Relaxed surfaces of BGa4Ni12 (Im-3m)

Miller indices refer to the conventional cell with roughly a = 7.2 Å. A slab's termination, or an adsorbate's site, needn't be the most stable one. Unless it was free, the lattice is the bulk crystal's, which may come from another functional.

A (111) slab (5 B, 20 Ga and 60 Ni atoms), relaxed in RPBE with the first 35 atoms held:
85
Lattice="10.3712 0 0 5.1856 8.9817 0 0 0 23.5617" pbc="T T F"
B 0 0 5.789
Ga 10.371 5.988 6.687
Ni 5.186 1.375 6.793
Ga 2.597 1.5 6.754
Ga 7.774 1.5 6.754
Ni 10.371 1.551 6.832
Ni 3.784 3.803 6.793
Ni 6.588 3.803 6.793
Ga 5.186 5.982 6.754
Ni 6.529 8.206 6.832
Ni 14.213 8.206 6.832
Ni 9.093 3.752 6.864
Ni 11.649 3.752 6.864
Ni 7.796 5.999 6.864
Ni 12.947 5.999 6.864
Ni 9.073 8.213 6.864
Ni 11.669 8.213 6.864
B 5.186 2.994 7.809
Ga 0 0 8.916
Ni 2.593 0 8.916
Ga 5.186 0 8.916
Ni 7.778 0 8.916
Ni 1.296 2.245 8.916
Ni 9.075 2.245 8.916
Ni 10.371 4.413 8.86
Ga 2.593 4.491 8.916
Ga 7.778 4.491 8.916
Ni 3.889 6.736 8.916
Ni 6.482 6.736 8.916
Ni 9.007 6.775 8.86
Ni 11.735 6.775 8.86
Ni 3.822 2.206 8.971
Ni 6.55 2.206 8.971
Ni 5.186 4.569 8.971
B 10.371 5.988 9.974
Ni 3.892 0.748 11.03
Ni 6.479 0.748 11.03
Ni 1.369 0.79 10.954
Ni 9.002 0.79 10.954
Ni 2.594 2.997 11.03
Ga 5.186 2.994 11.029
Ni 7.777 2.997 11.03
Ga 10.371 2.999 11.026
Ni 3.887 5.237 11.03
Ni 6.484 5.237 11.03
Ni 5.186 7.401 10.954
Ga 7.783 7.482 11.026
Ga 12.959 7.482 11.026
Ni 9.007 5.2 11.088
Ni 11.735 5.2 11.088
Ni 10.371 7.562 11.088
B 0 0 12.056
Ni 5.186 1.435 13.095
Ga 2.596 1.499 13.122
Ga 7.776 1.499 13.122
Ni 9.063 3.745 13.142
Ni 11.68 3.745 13.142
Ni 3.836 3.773 13.095
Ni 6.535 3.773 13.095
Ga 5.186 5.985 13.122
Ni 7.775 5.976 13.142
Ga 10.371 5.988 13.134
Ni 12.967 5.976 13.142
Ni 9.083 8.242 13.142
Ni 11.659 8.242 13.142
Ni 10.371 1.567 13.16
Ni 6.543 8.198 13.16
Ni 14.2 8.198 13.16
B 5.186 2.994 14.277
Ni 9.103 2.252 15.173
Ni 11.64 2.252 15.173
Ni 10.371 4.481 15.151
Ni 9.066 6.741 15.151
Ni 11.676 6.741 15.151
Ni 6.502 6.757 15.173
Ni 14.241 6.757 15.173
Ni 7.77 8.954 15.173
Ni 12.972 8.954 15.173
Ga 0 0 15.336
Ni 3.77 2.177 15.265
Ni 6.601 2.177 15.265
Ga 7.803 4.505 15.314
Ga 12.939 4.505 15.314
Ni 5.186 4.628 15.265
Ga 10.371 8.953 15.314

A (111) slab (5 B, 20 Ga and 60 Ni atoms), relaxed in RPBE with the first 50 atoms held:
85
Lattice="10.3712 0 0 5.1856 8.9817 0 0 0 23.5617" pbc="T T F"
Ga 0 0 5.712
Ga 7.803 4.505 5.744
Ga 12.94 4.505 5.744
Ga 10.371 8.953 5.744
Ni 3.772 2.178 5.794
Ni 6.599 2.178 5.794
Ni 5.186 4.626 5.794
Ni 9.1 2.254 5.879
Ni 11.642 2.254 5.879
Ni 10.371 4.482 5.91
Ni 9.067 6.741 5.91
Ni 11.675 6.741 5.91
Ni 6.502 6.754 5.879
Ni 14.24 6.754 5.879
Ni 7.773 8.955 5.879
Ni 12.969 8.955 5.879
B 5.186 2.994 6.785
Ga 2.597 1.5 7.932
Ga 7.774 1.5 7.932
Ni 10.371 1.573 7.883
Ni 9.062 3.746 7.917
Ni 11.68 3.746 7.917
Ga 5.186 5.983 7.932
Ni 7.775 5.975 7.917
Ga 10.371 5.988 7.928
Ni 12.967 5.975 7.917
Ni 6.548 8.195 7.883
Ni 9.084 8.243 7.917
Ni 11.658 8.243 7.917
Ni 14.195 8.195 7.883
Ni 5.186 1.435 7.966
Ni 3.836 3.773 7.966
Ni 6.536 3.773 7.966
B 0 0 8.971
Ni 3.889 0.748 10.029
Ni 6.482 0.748 10.029
Ni 2.593 2.994 10.029
Ga 5.186 2.994 10.029
Ni 7.778 2.994 10.029
Ga 10.371 2.994 10.029
Ni 3.889 5.239 10.029
Ni 6.482 5.239 10.029
Ni 9.007 5.2 9.974
Ni 11.735 5.2 9.974
Ga 7.778 7.485 10.029
Ga 12.964 7.485 10.029
Ni 10.371 7.563 9.974
Ni 1.364 0.788 10.084
Ni 9.007 0.788 10.084
Ni 5.186 7.407 10.084
B 10.371 5.988 11.082
Ga 5.186 0.005 12.121
Ni 3.834 2.213 12.084
Ni 6.537 2.213 12.084
Ga 2.597 4.488 12.121
Ga 7.774 4.488 12.121
Ni 5.186 4.555 12.084
Ga 0 0 12.157
Ni 2.585 0.011 12.153
Ni 7.787 0.011 12.153
Ni 1.302 2.233 12.153
Ni 9.069 2.233 12.153
Ni 10.371 4.413 12.172
Ni 3.903 6.738 12.153
Ni 6.468 6.738 12.153
Ni 9.007 6.775 12.172
Ni 11.735 6.775 12.172
B 5.186 2.994 13.262
Ni 10.371 1.552 14.238
Ni 9.097 3.756 14.181
Ni 11.646 3.756 14.181
Ni 7.801 6 14.181
Ni 12.942 6 14.181
Ni 6.529 8.206 14.238
Ni 9.075 8.208 14.181
Ni 11.667 8.208 14.181
Ni 14.213 8.206 14.238
Ni 5.186 1.367 14.262
Ga 2.601 1.502 14.307
Ga 7.77 1.502 14.307
Ni 3.777 3.807 14.262
Ni 6.594 3.807 14.262
Ga 5.186 5.978 14.307
Ga 10.371 5.988 14.355
B 0 0 15.28

A (111) slab with H2O added as an adsorbate (5 B, 20 Ga, 2 H, 60 Ni and 1 O atoms), relaxed in RPBE with the first 50 atoms held:
88
Lattice="10.3712 0 0 5.1856 8.9817 0 0 0 23.5617" pbc="T T F"
Ga 0 0 5.712
Ga 7.803 4.505 5.744
Ga 12.94 4.505 5.744
Ga 10.371 8.953 5.744
Ni 3.772 2.178 5.794
Ni 6.599 2.178 5.794
Ni 5.186 4.626 5.794
Ni 9.1 2.254 5.879
Ni 11.642 2.254 5.879
Ni 10.371 4.482 5.91
Ni 9.067 6.741 5.91
Ni 11.675 6.741 5.91
Ni 6.502 6.754 5.879
Ni 14.24 6.754 5.879
Ni 7.773 8.955 5.879
Ni 12.969 8.955 5.879
B 5.186 2.994 6.785
Ga 2.597 1.5 7.932
Ga 7.774 1.5 7.932
Ni 10.371 1.573 7.883
Ni 9.062 3.746 7.917
Ni 11.68 3.746 7.917
Ga 5.186 5.983 7.932
Ni 7.775 5.975 7.917
Ga 10.371 5.988 7.928
Ni 12.967 5.975 7.917
Ni 6.548 8.195 7.883
Ni 9.084 8.243 7.917
Ni 11.658 8.243 7.917
Ni 14.195 8.195 7.883
Ni 5.186 1.435 7.966
Ni 3.836 3.773 7.966
Ni 6.536 3.773 7.966
B 0 0 8.971
Ni 3.889 0.748 10.029
Ni 6.482 0.748 10.029
Ni 2.593 2.994 10.029
Ga 5.186 2.994 10.029
Ni 7.778 2.994 10.029
Ga 10.371 2.994 10.029
Ni 3.889 5.239 10.029
Ni 6.482 5.239 10.029
Ni 9.007 5.2 9.974
Ni 11.735 5.2 9.974
Ga 7.778 7.485 10.029
Ga 12.964 7.485 10.029
Ni 10.371 7.563 9.974
Ni 1.364 0.788 10.084
Ni 9.007 0.788 10.084
Ni 5.186 7.407 10.084
B 10.371 5.988 11.082
Ni 2.589 0.009 12.146
Ga 5.186 0.005 12.126
Ni 7.782 0.009 12.146
Ni 3.834 2.213 12.09
Ni 6.538 2.213 12.09
Ga 2.597 4.487 12.126
Ga 7.775 4.487 12.126
Ni 5.186 4.554 12.091
Ni 3.901 6.738 12.149
Ni 6.47 6.738 12.149
Ga 10.371 0.003 12.156
Ni 1.3 2.231 12.156
Ni 9.072 2.231 12.156
Ni 10.371 4.413 12.174
Ni 9.007 6.774 12.174
Ni 11.735 6.774 12.174
B 5.186 2.992 13.274
Ni 9.101 3.74 14.184
Ni 11.641 3.74 14.184
Ni 7.794 6.004 14.183
Ni 12.948 6.004 14.183
Ni 6.509 8.22 14.236
Ni 9.067 8.208 14.184
Ni 11.675 8.208 14.184
Ni 14.233 8.22 14.236
Ni 5.186 1.362 14.272
Ga 2.591 1.492 14.31
Ga 7.78 1.492 14.31
Ni 10.371 1.503 14.26
Ni 3.773 3.806 14.271
Ni 6.598 3.806 14.271
Ga 5.186 5.988 14.299
Ga 10.371 5.984 14.355
B 5.186 8.947 15.419
O 5.186 8.764 17.068
H 5.974 8.209 17.265
H 14.768 8.209 17.265

A (111) slab with H2O added as an adsorbate (5 B, 20 Ga, 2 H, 60 Ni and 1 O atoms), relaxed in RPBE with the first 35 atoms held:
88
Lattice="10.3712 0 0 5.1856 8.9817 0 0 0 23.5617" pbc="T T F"
B 0 0 5.789
Ga 10.371 5.988 6.687
Ni 5.186 1.375 6.793
Ga 2.597 1.5 6.754
Ga 7.774 1.5 6.754
Ni 10.371 1.551 6.832
Ni 3.784 3.803 6.793
Ni 6.588 3.803 6.793
Ga 5.186 5.982 6.754
Ni 6.529 8.206 6.832
Ni 14.213 8.206 6.832
Ni 9.093 3.752 6.864
Ni 11.649 3.752 6.864
Ni 7.796 5.999 6.864
Ni 12.947 5.999 6.864
Ni 9.073 8.213 6.864
Ni 11.669 8.213 6.864
B 5.186 2.994 7.809
Ga 0 0 8.916
Ni 2.593 0 8.916
Ga 5.186 0 8.916
Ni 7.778 0 8.916
Ni 1.296 2.245 8.916
Ni 9.075 2.245 8.916
Ni 10.371 4.413 8.86
Ga 2.593 4.491 8.916
Ga 7.778 4.491 8.916
Ni 3.889 6.736 8.916
Ni 6.482 6.736 8.916
Ni 9.007 6.775 8.86
Ni 11.735 6.775 8.86
Ni 3.822 2.206 8.971
Ni 6.55 2.206 8.971
Ni 5.186 4.569 8.971
B 10.371 5.988 9.974
Ni 1.376 0.795 10.953
Ni 3.896 0.753 11.036
Ni 6.471 0.759 11.044
Ni 9 0.794 10.952
Ni 2.599 2.998 11.035
Ga 5.184 2.992 11.04
Ni 7.775 3.001 11.029
Ga 10.371 3.001 11.022
Ni 3.892 5.225 11.042
Ni 6.486 5.234 11.029
Ni 5.186 7.398 10.951
Ga 7.785 7.481 11.021
Ga 12.963 7.485 11.018
Ni 9.009 5.202 11.089
Ni 11.74 5.203 11.081
Ni 10.377 7.566 11.08
B 0.003 0.003 12.044
Ni 5.164 1.437 13.14
Ga 2.611 1.507 13.138
Ga 7.779 1.504 13.12
Ni 10.376 1.569 13.15
Ni 9.06 3.746 13.141
Ni 3.828 3.754 13.135
Ni 6.527 3.769 13.1
Ni 11.673 3.754 13.13
Ga 5.19 5.986 13.12
Ni 7.774 5.973 13.141
Ga 10.375 5.99 13.131
Ni 12.973 5.986 13.13
Ni 6.545 8.198 13.146
Ni 9.088 8.231 13.129
Ni 11.669 8.243 13.131
Ni 14.205 8.202 13.15
B 5.191 2.998 14.316
Ni 11.66 2.264 15.144
Ni 10.38 4.491 15.15
Ni 9.079 6.745 15.149
Ni 11.688 6.753 15.145
Ni 7.79 8.961 15.137
Ni 9.132 2.258 15.173
Ni 6.518 6.778 15.173
Ni 14.261 6.774 15.165
Ni 12.993 8.966 15.163
Ga 0.019 0.01 15.33
Ni 6.642 2.193 15.263
Ga 7.82 4.517 15.315
Ga 12.936 4.555 15.269
Ni 5.212 4.656 15.265
Ga 10.405 8.93 15.285
Ni 3.839 2.212 15.43
O 3.59 2.064 17.642
H 2.923 1.36 17.75
H 3.129 2.88 17.909

A (111) slab with NH3 added as an adsorbate (5 B, 20 Ga, 3 H, 1 N and 60 Ni atoms), relaxed in RPBE with the first 50 atoms held:
89
Lattice="10.3712 0 0 5.1856 8.9817 0 0 0 23.5617" pbc="T T F"
Ga 0 0 5.712
Ga 7.803 4.505 5.744
Ga 12.94 4.505 5.744
Ga 10.371 8.953 5.744
Ni 3.772 2.178 5.794
Ni 6.599 2.178 5.794
Ni 5.186 4.626 5.794
Ni 9.1 2.254 5.879
Ni 11.642 2.254 5.879
Ni 10.371 4.482 5.91
Ni 9.067 6.741 5.91
Ni 11.675 6.741 5.91
Ni 6.502 6.754 5.879
Ni 14.24 6.754 5.879
Ni 7.773 8.955 5.879
Ni 12.969 8.955 5.879
B 5.186 2.994 6.785
Ga 2.597 1.5 7.932
Ga 7.774 1.5 7.932
Ni 10.371 1.573 7.883
Ni 9.062 3.746 7.917
Ni 11.68 3.746 7.917
Ga 5.186 5.983 7.932
Ni 7.775 5.975 7.917
Ga 10.371 5.988 7.928
Ni 12.967 5.975 7.917
Ni 6.548 8.195 7.883
Ni 9.084 8.243 7.917
Ni 11.658 8.243 7.917
Ni 14.195 8.195 7.883
Ni 5.186 1.435 7.966
Ni 3.836 3.773 7.966
Ni 6.536 3.773 7.966
B 0 0 8.971
Ni 3.889 0.748 10.029
Ni 6.482 0.748 10.029
Ni 2.593 2.994 10.029
Ga 5.186 2.994 10.029
Ni 7.778 2.994 10.029
Ga 10.371 2.994 10.029
Ni 3.889 5.239 10.029
Ni 6.482 5.239 10.029
Ni 9.007 5.2 9.974
Ni 11.735 5.2 9.974
Ga 7.778 7.485 10.029
Ga 12.964 7.485 10.029
Ni 10.371 7.563 9.974
Ni 1.364 0.788 10.084
Ni 9.007 0.788 10.084
Ni 5.186 7.407 10.084
B 10.371 5.988 11.082
Ga 5.186 0.006 12.128
Ni 3.833 2.213 12.094
Ni 6.538 2.213 12.094
Ga 2.598 4.488 12.128
Ga 7.773 4.488 12.128
Ni 5.186 4.555 12.094
Ga 0 0 12.157
Ni 2.586 0.008 12.152
Ni 7.786 0.008 12.152
Ni 1.3 2.235 12.152
Ni 9.071 2.235 12.152
Ni 10.371 4.414 12.175
Ni 3.9 6.738 12.152
Ni 6.471 6.738 12.152
Ni 9.008 6.775 12.175
Ni 11.734 6.775 12.175
B 5.186 2.994 13.278
Ni 9.1 3.742 14.184
Ni 11.643 3.742 14.184
Ni 7.791 6.01 14.184
Ni 12.952 6.01 14.184
Ni 9.062 8.212 14.184
Ni 11.68 8.212 14.184
Ni 5.186 1.364 14.277
Ga 2.588 1.494 14.31
Ga 7.783 1.494 14.31
Ni 10.371 1.508 14.252
Ni 3.774 3.809 14.277
Ni 6.597 3.809 14.277
Ga 5.186 5.993 14.31
Ni 6.492 8.227 14.252
Ni 14.25 8.227 14.252
Ga 10.371 5.988 14.357
B 0 0 15.474
N 0 0 17.094
H 0.833 0.481 17.459
H 9.538 0.481 17.459
H 5.186 8.02 17.459

A (111) slab with NH3 added as an adsorbate (5 B, 20 Ga, 3 H, 1 N and 60 Ni atoms), relaxed in RPBE with the first 50 atoms held:
89
Lattice="10.3712 0 0 5.1856 8.9817 0 0 0 23.5617" pbc="T T F"
Ga 0 0 5.712
Ga 7.803 4.505 5.744
Ga 12.94 4.505 5.744
Ga 10.371 8.953 5.744
Ni 3.772 2.178 5.794
Ni 6.599 2.178 5.794
Ni 5.186 4.626 5.794
Ni 9.1 2.254 5.879
Ni 11.642 2.254 5.879
Ni 10.371 4.482 5.91
Ni 9.067 6.741 5.91
Ni 11.675 6.741 5.91
Ni 6.502 6.754 5.879
Ni 14.24 6.754 5.879
Ni 7.773 8.955 5.879
Ni 12.969 8.955 5.879
B 5.186 2.994 6.785
Ga 2.597 1.5 7.932
Ga 7.774 1.5 7.932
Ni 10.371 1.573 7.883
Ni 9.062 3.746 7.917
Ni 11.68 3.746 7.917
Ga 5.186 5.983 7.932
Ni 7.775 5.975 7.917
Ga 10.371 5.988 7.928
Ni 12.967 5.975 7.917
Ni 6.548 8.195 7.883
Ni 9.084 8.243 7.917
Ni 11.658 8.243 7.917
Ni 14.195 8.195 7.883
Ni 5.186 1.435 7.966
Ni 3.836 3.773 7.966
Ni 6.536 3.773 7.966
B 0 0 8.971
Ni 3.889 0.748 10.029
Ni 6.482 0.748 10.029
Ni 2.593 2.994 10.029
Ga 5.186 2.994 10.029
Ni 7.778 2.994 10.029
Ga 10.371 2.994 10.029
Ni 3.889 5.239 10.029
Ni 6.482 5.239 10.029
Ni 9.007 5.2 9.974
Ni 11.735 5.2 9.974
Ga 7.778 7.485 10.029
Ga 12.964 7.485 10.029
Ni 10.371 7.563 9.974
Ni 1.364 0.788 10.084
Ni 9.007 0.788 10.084
Ni 5.186 7.407 10.084
B 10.373 5.986 11.078
Ni 2.589 0.001 12.138
Ga 5.186 0.008 12.117
Ni 1.296 2.225 12.143
Ni 3.826 2.243 12.121
Ni 6.521 2.222 12.087
Ga 2.609 4.481 12.129
Ni 5.156 4.547 12.121
Ga 7.772 4.486 12.116
Ni 3.907 6.747 12.142
Ni 6.479 6.739 12.138
Ga 0 0 12.157
Ni 7.784 0.017 12.154
Ni 9.062 2.232 12.154
Ni 10.373 4.41 12.166
Ni 9.012 6.773 12.167
Ni 11.738 6.776 12.166
B 5.182 2.995 13.311
Ni 11.672 3.744 14.146
Ni 12.964 5.983 14.145
Ga 2.61 1.446 14.243
Ni 10.383 1.549 14.238
Ni 9.121 3.753 14.18
Ga 5.239 5.999 14.245
Ni 7.823 5.987 14.174
Ni 6.547 8.196 14.242
Ni 9.097 8.195 14.174
Ni 11.681 8.188 14.18
Ni 14.222 8.197 14.238
Ni 5.217 1.34 14.263
Ga 7.784 1.493 14.304
Ni 6.635 3.792 14.261
Ga 10.387 5.979 14.343
Ni 3.85 3.766 14.5
B 5.195 8.977 15.277
N 3.652 3.893 16.545
H 2.862 3.351 16.901
H 3.548 4.853 16.881
H 4.509 3.508 16.952
